Relaxed structures: I4/mmm Ba2ZnN2(001) on C2/m Al2O3(100)

2 cells of Ba2ZnN2(001) on 2 of Al2O3(100), with [110] along [001]; the film is strained by −1.0% and −4.3% in the plane and +2.5% along its normal. The learned potential PET-MAD placed the film on the substrate, for up to three pairs of terminations. DFT then relaxed up to 6 Å on each side of the interface, with the rest of the substrate held and the rest of the film rigid, and the same atoms of each slab alone.

The interface (32 Al, 16 Ba, 16 N, 48 O and 8 Zn atoms), relaxed in r2SCAN+rVV10:
120
Lattice="0 5.6097 0 -5.8057 0 0 0 0 61.44" pbc="T T F"
O -4.354 1.139 6.658
O -1.451 1.139 6.658
O -4.355 4.311 6.682
O -1.452 4.311 6.682
Al -2.902 5.534 6.916
Al 0 5.534 6.916
Al -4.354 2.719 7.496
Al -1.451 2.719 7.496
O -5.805 2.703 8.511
O -2.902 2.703 8.511
O -5.805 5.559 8.735
O -2.902 5.559 8.735
Al -4.354 5.522 9.701
Al -1.451 5.522 9.701
Al -5.805 2.798 10.393
Al -2.902 2.798 10.393
O -4.354 3.965 10.485
O -1.451 3.965 10.485
O -4.353 1.454 10.591
O -1.451 1.454 10.591
O -2.903 2.636 12.339
O 0 2.636 12.339
O -2.903 0.106 12.467
O 0 0.106 12.467
Al -4.354 1.284 12.509
Al -1.451 1.284 12.509
Al -2.903 4.162 13.277
Al 0 4.162 13.277
O -4.354 4.113 14.258
O -1.451 4.113 14.258
O -4.354 1.406 14.367
O -1.451 1.406 14.367
Al -2.903 1.357 15.349
Al 0 1.357 15.349
Al -4.354 4.235 16.117
Al -1.451 4.235 16.117
O -2.903 5.413 16.159
O 0 5.413 16.159
O -2.903 2.883 16.287
O 0 2.883 16.287
O -4.354 4.061 18.04
O -1.451 4.061 18.04
O -4.354 1.531 18.169
O -1.451 1.531 18.169
Al -2.903 2.709 18.21
Al 0 2.709 18.21
Al -4.354 5.587 18.979
Al -1.451 5.587 18.979
O -2.903 5.538 19.96
O 0 5.538 19.96
O -2.903 2.831 20.069
O 0 2.831 20.069
Al -4.354 2.782 21.051
Al -1.451 2.782 21.051
Al -2.903 0.05 21.819
Al 0 0.05 21.819
O -4.354 1.228 21.861
O -1.451 1.228 21.861
O -4.354 4.308 21.989
O -1.451 4.308 21.989
O -2.916 5.482 23.748
O -0.001 5.482 23.75
O -2.919 2.969 23.866
O -0.006 2.974 23.875
Al -4.362 4.143 23.935
Al -1.465 4.135 23.918
Al -5.767 1.412 24.665
Al -2.971 1.411 24.666
O -1.466 1.375 25.564
O -4.37 1.374 25.688
O -4.364 4.232 25.84
O -1.48 4.237 25.805
Al -2.91 4.216 26.827
Al -0.033 4.215 26.785
Al -1.476 1.403 27.303
O -0.074 0.141 27.74
O -2.879 2.656 27.73
O -0.072 2.669 27.718
O -2.879 0.154 27.753
Al -4.387 1.403 28.023
N -4.42 1.411 29.98
Ba -4.644 4.21 29.971
Ba -1.64 1.397 30.28
N -1.415 4.209 30.755
Zn -4.578 1.407 31.836
Zn -1.818 4.205 32.474
N -4.748 1.402 33.635
Ba -4.769 4.208 34.209
Ba -1.853 1.402 34.284
N -2.024 4.204 34.279
Ba -4.776 1.405 36.777
Ba -1.873 4.21 36.777
N -1.874 1.403 37.021
N -4.777 4.208 37.021
Zn -1.874 1.405 38.844
Zn -4.777 4.21 38.844
N -1.873 1.405 40.669
N -4.776 4.21 40.669
Ba -4.776 1.407 40.91
Ba -1.873 4.211 40.91
Ba -1.873 1.405 43.393
Ba -4.776 4.21 43.393
N -4.777 1.403 43.637
N -1.874 4.208 43.637
Zn -4.777 1.405 45.461
Zn -1.874 4.21 45.461
N -4.776 1.405 47.285
N -1.873 4.21 47.285
Ba -1.873 1.407 47.526
Ba -4.776 4.211 47.526
Ba -4.778 1.405 49.994
Ba -1.875 4.21 49.994
N -1.879 1.407 50.182
N -4.782 4.211 50.182
Zn -1.868 1.404 51.997
Zn -4.771 4.209 51.997
N -1.854 1.399 53.8
N -4.757 4.204 53.8
Ba -4.759 1.407 54.256
Ba -1.856 4.212 54.256

The strained slab of I4/mmm Ba2ZnN2(001) alone (16 Ba, 16 N and 8 Zn atoms), relaxed in r2SCAN+rVV10:
40
Lattice="0 5.6097 0 -5.8057 0 0 0 0 38.4" pbc="T T F"
Ba -2.378 1.292 7.134
Ba -5.281 4.097 7.133
N -5.032 1.289 7.525
N -2.129 4.093 7.525
Zn -5.311 1.296 9.316
Zn -2.409 4.101 9.315
N -5.473 1.3 11.13
N -2.571 4.105 11.129
Ba -2.491 1.299 11.342
Ba -5.394 4.104 11.342
Ba -5.412 1.301 13.814
Ba -2.509 4.106 13.814
N -2.51 1.299 14.058
N -5.413 4.104 14.058
Zn -2.51 1.301 15.882
Zn -5.413 4.106 15.882
N -2.509 1.3 17.706
N -5.412 4.105 17.706
Ba -5.411 1.302 17.947
Ba -2.509 4.107 17.947
Ba -2.509 1.301 20.43
Ba -5.412 4.106 20.43
N -5.413 1.299 20.674
N -2.51 4.104 20.674
Zn -5.413 1.301 22.498
Zn -2.51 4.106 22.498
N -5.412 1.3 24.322
N -2.509 4.105 24.322
Ba -2.509 1.302 24.564
Ba -5.411 4.107 24.564
Ba -5.414 1.301 27.031
Ba -2.511 4.106 27.031
N -2.515 1.302 27.219
N -5.418 4.107 27.219
Zn -2.504 1.3 29.034
Zn -5.407 4.104 29.034
N -2.49 1.295 30.837
N -5.393 4.1 30.837
Ba -5.395 1.303 31.293
Ba -2.492 4.108 31.293
